Relaxed point defects in Y2Sn3Te6 (C2/m)

Each is one defect in a periodic cell, named by the atoms that it adds and removes. Nearby atoms may have rearranged, and its site needn't be the most stable one. Unless it was free, the lattice is the bulk crystal's, which may come from another functional.

Y in place of one Sn atom (Sn29Te60Y21, charge +1), relaxed in r2SCAN+rVV10:
110
Lattice="5.1325 -13.1874 7.3647 -5.1325 -13.1874 -7.3647 14.0009 6.5937 -7.3235" pbc="T T T"
Te 10.052 -6.595 -12.86
Sn 7.608 -10.967 -11.018
Sn 3.717 -8.877 -11.03
Y 7.609 -6.594 -11.015
Te 5.026 -10.948 -9.153
Te 1.199 -8.846 -9.152
Te 8.852 -8.798 -9.19
Te 5.167 -6.593 -9.169
Te 8.844 -4.387 -9.19
Te 12.686 -15.448 -9.101
Te 8.938 -13.198 -9.052
Te 12.703 -10.959 -9.112
Te 12.76 -6.594 -9.053
Te 12.705 -2.234 -9.117
Te 12.682 2.253 -9.098
Y 2.531 -15.356 -7.356
Y 2.522 -11.027 -7.354
Y 10.172 -15.375 -7.326
Y 10.175 -11.001 -7.339
Y 6.342 -8.766 -7.346
Y 6.322 -4.42 -7.34
Y 10.185 -2.187 -7.336
Y 10.161 2.187 -7.329
Te 7.585 -19.782 -5.611
Te 0.017 -15.432 -5.558
Te 7.645 -15.418 -5.55
Te 3.772 -13.187 -5.619
Te 11.409 -13.18 -5.614
Te 0.015 -10.934 -5.555
Te 7.662 -10.926 -5.562
Te 3.837 -8.832 -5.565
Te -0.06 -6.588 -5.622
Te 7.579 -6.589 -5.632
Te 3.826 -4.349 -5.552
Te 7.665 -2.253 -5.565
Te 11.416 0.001 -5.618
Te 11.494 -17.577 -5.473
Te 3.83 -17.534 -5.548
Te 11.489 -8.838 -5.533
Te 11.494 -4.348 -5.537
Te 11.505 4.387 -5.475
Sn 5.069 -19.782 -3.667
Sn 1.272 -17.534 -3.677
Sn 8.839 -17.497 -3.666
Sn -2.495 -15.474 -3.675
Sn 5.073 -15.435 -3.663
Sn 1.275 -13.186 -3.672
Sn 8.903 -13.18 -3.658
Sn -2.502 -10.903 -3.675
Sn 5.089 -10.931 -3.671
Sn 1.277 -8.837 -3.674
Sn 8.913 -8.839 -3.662
Sn -2.563 -6.587 -3.68
Sn 5.083 -6.594 -3.661
Sn 12.74 -6.594 -3.651
Sn 1.249 -4.342 -3.671
Sn 8.913 -4.345 -3.666
Sn 5.096 -2.254 -3.668
Sn 12.749 -2.256 -3.654
Sn 8.911 -0.008 -3.66
Sn 12.737 -15.409 -3.648
Sn 12.732 -10.933 -3.648
Sn 16.568 -8.843 -3.633
Sn 16.567 -4.348 -3.638
Te 2.511 -24.137 -1.775
Te 6.329 -17.538 -1.782
Te 2.515 -15.436 -1.792
Te 10.15 -15.43 -1.785
Te 2.522 -10.94 -1.798
Te 10.154 -10.936 -1.786
Te 6.343 -8.838 -1.792
Te 13.985 -8.842 -1.764
Te 6.341 -4.352 -1.791
Te 13.99 -4.35 -1.767
Te 10.168 -2.255 -1.79
Te 2.517 -2.246 -1.789
Te 2.573 -19.782 -1.719
Te 6.399 -13.186 -1.718
Te 14.065 -13.189 -1.684
Te 2.582 -6.597 -1.722
Te 10.225 -6.595 -1.714
Te 17.897 -6.599 -1.666
Te 6.409 -0.005 -1.719
Y 0.004 -24.203 0.005
Y 3.826 -21.941 0.014
Y 3.817 -17.614 0.015
Y 0.009 -15.35 0.004
Y 7.644 -15.348 0.016
Y 0.012 -11.024 0.002
Y 7.643 -11.02 0.017
Y 3.838 -8.761 0.006
Y 11.467 -8.759 0.021
Y 3.834 -4.432 0.009
Y 11.469 -4.432 0.02
Y 0.024 -2.173 -0.001
Te 1.257 -13.186 1.736
Te 8.897 -13.185 1.749
Te 5.079 -6.594 1.742
Te 1.32 -22.022 1.812
Te 1.315 -17.528 1.815
Te 5.136 -15.43 1.816
Te 12.776 -10.955 1.82
Te 5.139 -10.939 1.816
Te 1.325 -8.845 1.808
Te 8.959 -8.843 1.823
Te 1.326 -4.353 1.808
Sn 6.394 -13.187 3.686
Sn 10.203 -10.945 3.699
Sn 6.391 -8.849 3.696
Sn 2.576 -6.602 3.681

Sn in place of one Y atom (Sn31Te60Y19, charge -1), relaxed in r2SCAN+rVV10:
110
Lattice="5.1325 -13.1874 7.3647 -5.1325 -13.1874 -7.3647 14.0009 6.5937 -7.3235" pbc="T T T"
Sn 7.634 -6.592 -11.056
Sn 11.443 -13.221 -10.965
Sn 7.626 -10.929 -11.032
Sn 3.785 -8.84 -11.042
Te 5.039 -10.931 -9.151
Te 1.225 -8.827 -9.153
Te 8.86 -4.341 -9.153
Te 12.66 -15.375 -9.146
Te 8.912 -13.177 -9.06
Te 12.694 -10.948 -9.114
Te 8.866 -8.848 -9.143
Te 5.107 -6.585 -9.082
Te 12.754 -6.596 -9.063
Te 12.707 -2.235 -9.117
Te 12.706 2.25 -9.124
Y 2.531 -11.012 -7.354
Y 6.349 -8.749 -7.351
Y 6.346 -4.418 -7.353
Y 10.186 2.173 -7.351
Y 2.525 -15.348 -7.348
Y 10.155 -15.345 -7.338
Y 10.176 -11.012 -7.338
Y 10.18 -2.161 -7.349
Te 7.591 -19.771 -5.619
Te 0.012 -15.432 -5.551
Te -3.846 -13.222 -5.603
Te 3.768 -13.178 -5.62
Te 11.41 -13.181 -5.606
Te 0.018 -10.927 -5.555
Te -0.04 -6.576 -5.635
Te 7.591 -6.582 -5.618
Te 11.423 0.008 -5.615
Te 3.833 -17.523 -5.54
Te 11.425 -17.543 -5.531
Te 7.647 -15.419 -5.54
Te 7.663 -10.923 -5.541
Te 3.843 -8.834 -5.545
Te 11.488 -8.84 -5.531
Te 3.839 -4.337 -5.548
Te 11.486 -4.335 -5.537
Te 7.67 -2.239 -5.545
Te 11.496 4.355 -5.54
Sn 5.093 -19.774 -3.658
Sn 1.251 -17.531 -3.662
Sn 8.95 -17.522 -3.684
Sn -2.58 -15.451 -3.712
Sn 12.734 -15.456 -3.704
Sn 5.091 -15.444 -3.655
Sn 1.251 -13.184 -3.663
Sn 8.916 -13.185 -3.658
Sn -2.573 -10.886 -3.709
Sn 5.091 -10.931 -3.662
Sn 1.26 -8.833 -3.677
Sn 8.92 -8.84 -3.662
Sn 5.085 -6.584 -3.665
Sn 12.753 -6.593 -3.666
Sn 1.246 -4.339 -3.666
Sn 8.916 -4.334 -3.658
Sn 5.085 -2.244 -3.673
Sn 12.741 -2.241 -3.665
Sn 8.918 0.019 -3.679
Sn 12.754 -10.937 -3.649
Sn 16.577 -4.295 -3.612
Te 2.572 -24.129 -1.805
Te 6.33 -17.523 -1.771
Te 2.507 -15.433 -1.794
Te 10.151 -15.434 -1.78
Te 2.516 -10.931 -1.795
Te 10.164 -10.934 -1.779
Te 6.34 -8.838 -1.785
Te 13.997 -8.84 -1.785
Te 6.339 -4.343 -1.786
Te 13.981 -4.34 -1.777
Te 2.519 -2.247 -1.8
Te 10.165 -2.245 -1.785
Te 2.589 -19.779 -1.721
Te 6.411 -13.18 -1.705
Te 14.071 -13.188 -1.714
Te 2.592 -6.593 -1.722
Te 10.236 -6.593 -1.708
Te 17.852 -6.632 -1.71
Te 6.418 0.005 -1.715
Sn 0.002 -24.295 0.003
Y 3.847 -21.935 0.009
Y 3.823 -17.603 0.01
Y 0 -15.356 0
Y 7.652 -15.348 0.022
Y 0 -11.022 -0.005
Y 7.659 -11.009 0.028
Y 3.829 -8.754 0.019
Y 11.491 -8.759 0.021
Y 3.824 -4.421 0.013
Y 11.47 -4.419 0.022
Y 0.009 -2.178 -0.001
Te 1.243 -13.181 1.729
Te 5.062 -6.582 1.749
Te 1.338 -21.962 1.814
Te 1.31 -17.534 1.801
Te 5.139 -15.432 1.812
Te 8.892 -13.175 1.762
Te 5.144 -10.929 1.822
Te 12.818 -10.929 1.81
Te 1.299 -8.823 1.786
Te 8.98 -8.826 1.815
Te 1.301 -4.351 1.774
Sn 2.557 -19.807 3.632
Sn 2.597 -15.444 3.703
Sn 6.359 -13.184 3.728
Sn 10.186 -10.926 3.723
Sn 6.401 -8.855 3.731
